Relaxed structures from a DFT study of CH3N(CH)CHCHN(CH2)CH2 adsorbed on Ni-terminated δ-Ni2Si(100) (axes b < a < c)

They can include metastable forms and reference structures, such as a clean host or a free molecule. Learned potentials proposed many of the starting structures, and made any amorphous part.

A slab (C6H10N2Ni48Si24), relaxed in rev-vdW-DF2 with the first 32 atoms held:
90
Lattice="10.2355 0 0 -0.551 10.2207 0 0 0 25" pbc="T T F"
Ni 0.311 1.679 6
Ni 7.85 4.234 6
Ni 5.154 6.789 6
Ni 2.457 9.344 6
Ni 4.737 0.949 6.646
Ni 2.041 3.504 6.646
Ni 9.58 6.059 6.646
Ni 6.883 8.614 6.646
Si 9.008 0.055 6.872
Si 6.311 2.61 6.872
Si 3.615 5.165 6.872
Si 0.918 7.72 6.872
Si 2.542 1.332 7.232
Si -0.155 3.887 7.232
Si 7.384 6.443 7.232
Si 4.687 8.998 7.232
Ni 8.507 2.226 7.459
Ni 5.81 4.782 7.459
Ni 3.114 7.337 7.459
Ni 0.417 9.892 7.459
Ni 6.777 0.401 8.104
Ni 4.081 2.956 8.104
Ni 1.384 5.511 8.104
Ni 8.923 8.067 8.104
Ni 0.762 2.154 8.508
Ni 8.3 4.709 8.508
Ni 5.604 7.264 8.508
Ni 2.907 9.819 8.508
Ni 9.268 0.329 9.154
Ni 6.571 2.884 9.154
Ni 3.874 5.439 9.154
Ni 1.178 7.994 9.154
Si 2.305 3.756 9.29
Si 9.822 6.336 9.261
Si 4.997 1.212 9.381
Si 7.133 8.897 9.364
Si 3.36 7.596 9.737
Si 8.737 2.47 9.789
Si 6.048 5.027 9.777
Si 0.655 10.129 9.799
Ni 0.097 4.151 9.869
Ni 7.608 6.702 9.923
Ni 2.772 1.566 9.959
Ni 4.926 9.252 9.97
Ni 7.194 0.849 10.532
Ni 4.535 3.352 10.532
Ni 1.813 6.003 10.583
Ni 9.315 8.533 10.562
Ni 7.907 4.284 11.037
Ni 5.163 6.85 11.033
Ni 0.343 1.726 11.051
Ni 2.525 9.284 11.09
Ni 2.015 3.519 11.52
Ni 9.554 6.077 11.46
Ni 4.673 0.964 11.642
Ni 6.898 8.576 11.61
Si 3.599 5.143 11.87
Si 10.013 3.842 12.139
Si 0.899 7.685 12.058
Ni 8.449 2.192 12.242
Ni 5.837 4.778 12.19
Ni 0.426 9.907 12.232
Si 8.403 10.207 12.245
Si 2.533 1.4 12.313
Si 6.213 2.536 12.312
Si 7.413 6.454 12.284
Si 4.669 8.982 12.291
Ni 3.128 7.247 12.533
Ni 6.745 0.36 12.89
Ni 1.199 5.449 12.9
Ni 4.052 3.165 13.004
Ni 9.017 8.034 13.014
C 3.492 6.673 14.456
C 4.04 4.29 14.731
H 4.56 6.81 14.662
C -0.402 8 14.678
C 1.754 4.975 14.797
C 0.577 5.782 14.754
H 9.886 5.209 14.894
N 3.097 5.353 14.854
H 1.609 3.907 14.975
H 5.044 4.646 14.983
H 2.884 7.442 14.95
N 0.41 7.126 15.269
H 9.689 8.883 15.323
H 3.744 3.432 15.357
C 0.878 7.325 16.653
H 1.885 6.908 16.775
H 0.896 8.398 16.878
H 0.201 6.81 17.353

A slab (C6H10N2Ni48Si24), relaxed in rev-vdW-DF2 with the first 32 atoms held:
90
Lattice="10.2355 0 0 -0.551 10.2207 0 0 0 25" pbc="T T F"
Ni 0.311 1.679 6
Ni 7.85 4.234 6
Ni 5.154 6.789 6
Ni 2.457 9.344 6
Ni 4.737 0.949 6.646
Ni 2.041 3.504 6.646
Ni 9.58 6.059 6.646
Ni 6.883 8.614 6.646
Si 9.008 0.055 6.872
Si 6.311 2.61 6.872
Si 3.615 5.165 6.872
Si 0.918 7.72 6.872
Si 2.542 1.332 7.232
Si -0.155 3.887 7.232
Si 7.384 6.443 7.232
Si 4.687 8.998 7.232
Ni 8.507 2.226 7.459
Ni 5.81 4.782 7.459
Ni 3.114 7.337 7.459
Ni 0.417 9.892 7.459
Ni 6.777 0.401 8.104
Ni 4.081 2.956 8.104
Ni 1.384 5.511 8.104
Ni 8.923 8.067 8.104
Ni 0.762 2.154 8.508
Ni 8.3 4.709 8.508
Ni 5.604 7.264 8.508
Ni 2.907 9.819 8.508
Ni 9.268 0.329 9.154
Ni 6.571 2.884 9.154
Ni 3.874 5.439 9.154
Ni 1.178 7.994 9.154
Si 4.98 1.22 9.275
Si 9.83 6.331 9.337
Si 2.297 3.759 9.373
Si 7.15 8.886 9.36
Si 8.737 2.457 9.802
Si 6.053 5.03 9.767
Si 3.336 7.584 9.778
Si 0.634 10.14 9.779
Ni 0.08 4.134 9.937
Ni 7.619 6.684 9.945
Ni 4.934 9.259 9.887
Ni 2.769 1.561 9.973
Ni 4.513 3.394 10.529
Ni 1.779 5.944 10.548
Ni 9.323 8.492 10.517
Ni 7.212 0.829 10.584
Ni 7.915 4.275 11.044
Ni 5.197 6.869 11.018
Ni 2.492 9.4 11.034
Ni 0.346 1.748 11.056
Ni 4.762 0.992 11.491
Ni 2.029 3.388 11.614
Ni 9.599 6.039 11.579
Ni 6.857 8.618 11.598
Si 3.555 5.146 11.955
Ni 0.339 9.892 12.146
Si 6.288 2.585 12.191
Ni 5.819 4.823 12.175
Ni 3.097 7.332 12.228
Si 0.861 7.687 12.194
Si 4.645 9.015 12.178
Ni 8.501 2.21 12.266
Si -0.14 3.896 12.283
Si 7.409 6.452 12.276
Si 8.321 10.216 12.373
Si 2.695 1.145 12.47
Ni 4.102 3.096 12.869
Ni 8.91 8.05 12.892
Ni 6.583 0.392 13.028
Ni 1.426 5.51 12.988
C 3.125 0.592 14.401
H 2.665 9.72 14.386
C 2.352 5.606 14.591
H 2.267 2.967 14.651
C 3.271 3.39 14.695
C 5.58 0.469 14.805
N 4.344 1.184 14.901
C 4.407 2.568 14.882
H 2.271 0.877 15.037
N 3.232 4.751 15.133
H 2.358 6.558 15.145
H 5.352 2.98 15.238
H 4.887 9.658 15.15
H 6.348 0.981 15.405
H 5.241 5.288 15.49
C 4.285 5.216 16.039
H 4.02 6.215 16.403
H 4.4 4.524 16.886

A slab (C6H10N2Ni48Si24), relaxed in rev-vdW-DF2 with the first 32 atoms held:
90
Lattice="10.2355 0 0 -0.551 10.2207 0 0 0 25" pbc="T T F"
Ni 0.311 1.679 6
Ni 7.85 4.234 6
Ni 5.154 6.789 6
Ni 2.457 9.344 6
Ni 4.737 0.949 6.646
Ni 2.041 3.504 6.646
Ni 9.58 6.059 6.646
Ni 6.883 8.614 6.646
Si 9.008 0.055 6.872
Si 6.311 2.61 6.872
Si 3.615 5.165 6.872
Si 0.918 7.72 6.872
Si 2.542 1.332 7.232
Si -0.155 3.887 7.232
Si 7.384 6.443 7.232
Si 4.687 8.998 7.232
Ni 8.507 2.226 7.459
Ni 5.81 4.782 7.459
Ni 3.114 7.337 7.459
Ni 0.417 9.892 7.459
Ni 6.777 0.401 8.104
Ni 4.081 2.956 8.104
Ni 1.384 5.511 8.104
Ni 8.923 8.067 8.104
Ni 0.762 2.154 8.508
Ni 8.3 4.709 8.508
Ni 5.604 7.264 8.508
Ni 2.907 9.819 8.508
Ni 9.268 0.329 9.154
Ni 6.571 2.884 9.154
Ni 3.874 5.439 9.154
Ni 1.178 7.994 9.154
Si 4.996 1.214 9.26
Si 2.279 3.778 9.293
Si 9.83 6.332 9.378
Si 7.158 8.879 9.356
Si 6.055 5.041 9.735
Si 8.726 2.469 9.811
Si 3.342 7.589 9.775
Si 0.642 10.134 9.792
Ni 2.785 1.595 9.884
Ni 4.939 9.244 9.892
Ni 0.063 4.126 9.954
Ni 7.627 6.686 9.959
Ni 1.75 5.981 10.527
Ni 9.344 8.499 10.534
Ni 7.224 0.804 10.585
Ni 4.56 3.418 10.586
Ni 5.204 6.807 11.022
Ni 2.499 9.41 11.037
Ni 0.352 1.711 11.057
Ni 7.775 4.291 11.096
Ni 4.749 0.936 11.454
Ni 2.048 3.469 11.52
Ni 9.596 5.988 11.637
Ni 6.857 8.6 11.59
Si 3.584 5.143 11.867
Si 6.272 2.586 12.089
Si 2.514 1.273 12.183
Ni 8.501 2.216 12.247
Ni 3.092 7.356 12.184
Si 4.679 9.009 12.202
Ni 0.379 9.835 12.235
Si -0.105 3.865 12.303
Si 7.373 6.419 12.282
Si 0.843 7.613 12.314
Si 8.371 10.209 12.323
Ni 5.712 4.824 12.542
Ni 4.029 2.821 12.907
Ni 8.885 8.024 12.895
Ni 6.682 0.429 13.011
Ni 1.577 5.473 12.994
C 5.058 5.293 14.443
H 5.007 6.383 14.536
C 5.749 0.263 14.614
C 4.834 2.469 14.744
H 5.842 2.886 14.76
C 2.622 5.47 14.754
C 3.705 3.315 14.86
N 3.822 4.714 14.861
H 5.902 4.881 15.017
N 4.848 1.099 15.148
H 2.8 6.503 15.069
H 2.737 2.95 15.205
H 5.189 9.521 15.152
H 1.814 4.996 15.334
H 2.83 0.589 15.51
C 3.791 0.631 16.051
H 3.489 9.84 16.39
H 3.695 1.306 16.913

A slab (C6H10N2Ni48Si24), relaxed in rev-vdW-DF2 with the first 32 atoms held:
90
Lattice="10.2355 0 0 -0.551 10.2207 0 0 0 25" pbc="T T F"
Ni 0.311 1.679 6
Ni 7.85 4.234 6
Ni 5.154 6.789 6
Ni 2.457 9.344 6
Ni 4.737 0.949 6.646
Ni 2.041 3.504 6.646
Ni 9.58 6.059 6.646
Ni 6.883 8.614 6.646
Si 9.008 0.055 6.872
Si 6.311 2.61 6.872
Si 3.615 5.165 6.872
Si 0.918 7.72 6.872
Si 2.542 1.332 7.232
Si -0.155 3.887 7.232
Si 7.384 6.443 7.232
Si 4.687 8.998 7.232
Ni 8.507 2.226 7.459
Ni 5.81 4.782 7.459
Ni 3.114 7.337 7.459
Ni 0.417 9.892 7.459
Ni 6.777 0.401 8.104
Ni 4.081 2.956 8.104
Ni 1.384 5.511 8.104
Ni 8.923 8.067 8.104
Ni 0.762 2.154 8.508
Ni 8.3 4.709 8.508
Ni 5.604 7.264 8.508
Ni 2.907 9.819 8.508
Ni 9.268 0.329 9.154
Ni 6.571 2.884 9.154
Ni 3.874 5.439 9.154
Ni 1.178 7.994 9.154
Si 9.851 6.323 9.322
Si 7.122 8.885 9.272
Si 4.984 1.224 9.361
Si 2.302 3.775 9.361
Si 0.669 10.146 9.737
Si 8.734 2.475 9.775
Si 6.035 5.035 9.786
Si 3.332 7.583 9.797
Ni 2.775 1.581 9.95
Ni 0.08 4.129 9.929
Ni 7.644 6.71 9.886
Ni 4.908 9.243 9.944
Ni 4.497 3.395 10.531
Ni 1.806 5.928 10.524
Ni 7.139 0.88 10.56
Ni 9.452 8.509 10.612
Ni 0.358 1.686 11.02
Ni 7.877 4.29 11.029
Ni 5.196 6.841 11.067
Ni 2.383 9.388 11.12
Ni 6.872 8.622 11.483
Ni 4.749 0.863 11.607
Ni 2.005 3.47 11.595
Ni 9.555 6.046 11.55
Si 8.992 0.037 11.817
Ni 8.475 2.229 12.185
Si 6.225 2.522 12.226
Ni 5.764 4.736 12.231
Si 7.332 6.394 12.172
Ni 3.06 7.281 12.197
Si 0.828 7.675 12.242
Si 2.541 1.291 12.275
Si -0.179 3.885 12.263
Si 3.526 5.075 12.302
Si 4.682 8.917 12.303
Ni 0.314 9.928 12.565
Ni 4.046 2.898 12.887
Ni 1.321 5.491 12.896
Ni 8.765 7.988 12.933
Ni 6.966 0.4 13.062
C 5.342 9.366 14.085
C 0.275 0.24 14.426
H 0.401 1.314 14.6
H 4.506 9.843 14.626
H 4.404 6.843 14.68
C 8.11 0.728 14.75
H 8.472 1.763 14.776
C 8.423 8.673 14.843
N 8.641 10.055 14.818
N 5.898 8.332 14.899
C 7.198 7.977 15.006
H 0.471 9.868 14.981
H 9.28 8.124 15.256
H 7.336 6.965 15.393
H 7.381 0.541 15.546
C 4.906 7.414 15.48
H 4.147 8.009 16.009
H 5.386 6.731 16.191
